Relaxed structures from a DFT study of the aqueous cleavage of the Si-O bond of Si(OSiH3)F2-OSiH3 (a cluster model of SiO2) by water (helped by H2PO4⁻); 3 further explicit waters

They can include metastable forms and fragments. Learned potentials proposed many of the starting structures.

The reactants' complex (2 F, 16 H, 10 O, 1 P and 3 Si atoms, charge -1, singlet), relaxed in B3LYP-D4 in a continuum of water:
32
pbc="F F F"
F 1.705 1.211 -1.301
Si 0.22 1.685 -1.645
F 0.453 2.581 -2.962
O -0.387 2.686 -0.565
Si -0.677 3.037 1.033
O -0.714 0.468 -2.086
Si -0.993 -0.876 -3.016
O -3.622 1.162 -0.88
O 0.012 0.282 0.852
P -0.953 -0.869 0.991
O -0.508 -2.049 0.004
O -0.844 -1.49 2.465
O -2.411 -0.611 0.757
O 2.102 -2.184 -0.52
O 2.543 -0.246 1.358
O 1.657 -1.922 3.306
H 0.536 2.839 1.852
H -1.004 4.486 1.027
H -1.84 2.303 1.561
H -1.202 -0.428 -4.413
H 0.177 -1.778 -2.958
H -2.213 -1.538 -2.516
H -2.989 1.376 -1.579
H -3.135 0.524 -0.299
H 2.255 -1.869 -1.424
H 1.614 0.079 1.167
H 2.45 -1.472 0.067
H 0.474 -2.095 -0.191
H 2.137 -1.332 2.674
H 3.12 0.53 1.375
H 1.95 -2.82 3.089
H 0.091 -1.672 2.777

The products' complex (2 F, 16 H, 10 O, 1 P and 3 Si atoms, charge -1, singlet), relaxed in B3LYP-D4 in a continuum of water:
32
pbc="F F F"
F -1.199 3.555 -0.457
Si -0.947 2.391 -1.524
F -1.592 2.948 -2.879
O -1.751 1.092 -1.093
Si -2.363 -0.41 -0.795
O 0.248 1.495 1.562
Si -1.012 1.788 2.582
O 0.619 2.178 -1.791
O 3.143 -0.141 -0.207
P 1.9 -0.914 -0.544
O 2.29 -2.43 -0.781
O 0.759 -0.803 0.449
O 1.364 -0.489 -2.001
O 0.288 -4.133 -0.773
O 2.339 2.459 0.084
O -0.516 -2.907 1.519
H -2.327 -0.664 0.658
H -1.587 -1.426 -1.535
H -3.768 -0.415 -1.266
H -1.091 0.752 3.644
H -0.762 3.113 3.197
H -2.314 1.823 1.871
H 1.327 2.357 -1.063
H 1.091 0.458 -2.039
H 1.516 -3.078 -0.832
H 0.399 0.59 1.148
H -0.364 -3.937 -1.463
H -0.12 -3.804 0.07
H 1.687 2.309 0.806
H 2.772 1.571 -0.004
H -0.036 -2.101 1.189
H 0.01 -3.228 2.266

An intermediate (2 F, 16 H, 10 O, 1 P and 3 Si atoms, charge -1, singlet), relaxed in B3LYP-D4 in a continuum of water:
32
pbc="F F F"
F -1.587 2.276 0.243
Si -0.509 1.274 -0.477
F -0.565 2.303 -1.864
O 1.12 1.592 -0.303
Si 2.115 2.63 -1.137
O -1.054 -0.01 -1.359
Si -1.454 -0.29 -2.931
O -4.401 0.062 -0.549
O -0.442 0.296 1.001
P -1.358 -0.772 1.641
O -1.058 -2.152 0.939
O -0.885 -0.886 3.142
O -2.821 -0.496 1.613
O 1.298 -2.508 -0.083
O 2.56 -0.363 1.015
O 1.679 -1.142 3.469
H 2.245 2.235 -2.558
H 1.64 4.028 -1.033
H 3.44 2.515 -0.482
H -2.569 0.58 -3.375
H -0.285 -0.082 -3.821
H -1.881 -1.707 -3.019
H -4.055 0.873 -0.95
H -3.789 -0.123 0.203
H 1.256 -2.386 -1.044
H 3.493 -0.154 0.855
H 1.848 -1.755 0.251
H -0.13 -2.276 0.543
H 2.066 -0.857 2.603
H 2.039 0.379 0.625
H 1.931 -2.074 3.566
H 0.115 -1.01 3.277

An intermediate (2 F, 16 H, 10 O, 1 P and 3 Si atoms, charge -1, singlet), relaxed in B3LYP-D4 in a continuum of water:
32
pbc="F F F"
F -1.681 -2.252 0.851
Si -0.969 -1.367 -0.393
F -0.176 -0.411 -1.713
O -2.039 -0.097 -0.184
Si -2.799 0.941 -1.223
O -1.324 -2.531 -1.513
Si -0.994 -2.773 -3.109
O 0.571 -0.658 3.047
O 2.977 3.168 -0.649
P 1.905 2.191 -0.355
O 1.129 1.815 -1.675
O 0.901 2.79 0.691
O 2.379 0.788 0.189
O -0.872 1.42 1.942
O 0.474 -1.351 0.442
O 2.924 0.626 2.69
H -3.143 0.249 -2.487
H -1.946 2.117 -1.513
H -4.039 1.398 -0.553
H -1.577 -4.089 -3.468
H 0.467 -2.815 -3.36
H -1.612 -1.73 -3.962
H 2.137 0.099 2.982
H 0.287 -1.311 3.703
H 0.597 0.97 -1.655
H 0.208 2.186 1.148
H -1.383 0.895 1.292
H -0.416 0.742 2.493
H 0.502 -1.092 2.158
H 1.162 -0.738 0.122
H 2.654 0.749 1.178
H 3.697 0.073 2.882

An intermediate (2 F, 16 H, 10 O, 1 P and 3 Si atoms, charge -1, singlet), relaxed in B3LYP-D4 in a continuum of water:
32
pbc="F F F"
F -1.096 -2.393 0.64
Si -0.74 -1.192 -0.499
F -0.23 0.041 -1.591
O -1.926 -0.182 0.084
Si -3.22 -0.449 1.089
O -1.028 -2.228 -1.747
Si -0.965 -2.138 -3.394
O 1.159 -1.472 2.718
O 3.78 2.562 -1.221
P 2.467 1.899 -1.004
O 2.033 1.212 -2.391
O 1.36 3.003 -0.706
O 2.387 0.83 0.085
O -0.636 2.276 0.841
O 0.82 -1.071 0.223
O 1.326 1.242 2.558
H -2.769 -0.692 2.48
H -4.025 -1.597 0.611
H -4.039 0.784 1.05
H -1.394 -3.459 -3.911
H 0.415 -1.857 -3.858
H -1.882 -1.092 -3.906
H 1.207 -0.498 2.888
H 0.36 -1.778 3.175
H 1.196 0.706 -2.293
H 0.567 2.695 -0.161
H -1.106 1.493 0.491
H -0.092 1.931 1.584
H 0.925 -1.371 1.203
H 1.477 -0.239 0.077
H 1.858 1.203 1.724
H 1.81 1.828 3.16

An intermediate (2 F, 16 H, 10 O, 1 P and 3 Si atoms, charge -1, singlet), relaxed in B3LYP-D4 in a continuum of water:
32
pbc="F F F"
F -1.878 1.406 -2.274
Si -1.117 1.074 -0.818
F -1.828 -0.394 -0.745
O -1.798 2.341 -0.021
Si -2.813 3.603 -0.342
O -0.36 0.642 0.886
Si -0.509 1.548 2.3
O 0.394 1.115 -1.472
O 3.361 -0.831 0.145
P 2.137 -1.656 -0.109
O 2.538 -3.181 -0.163
O 0.997 -1.444 0.884
O 1.564 -1.409 -1.589
O 0.512 -4.785 -0.577
O 2.547 1.776 -0.026
O -1.203 -3.015 0.575
H -4.147 3.103 -0.75
H -2.253 4.463 -1.411
H -2.934 4.379 0.913
H 0.322 0.822 3.287
H 0.02 2.911 2.104
H -1.915 1.576 2.751
H 1.16 1.395 -0.894
H 1.132 -0.526 -1.693
H 1.771 -3.821 -0.338
H 0.233 -0.23 0.907
H 0.345 -4.899 -1.525
H -0.23 -4.216 -0.244
H 2.956 0.878 0.065
H 3.169 2.285 -0.569
H -1.753 -2.473 -0.013
H -0.42 -2.436 0.753
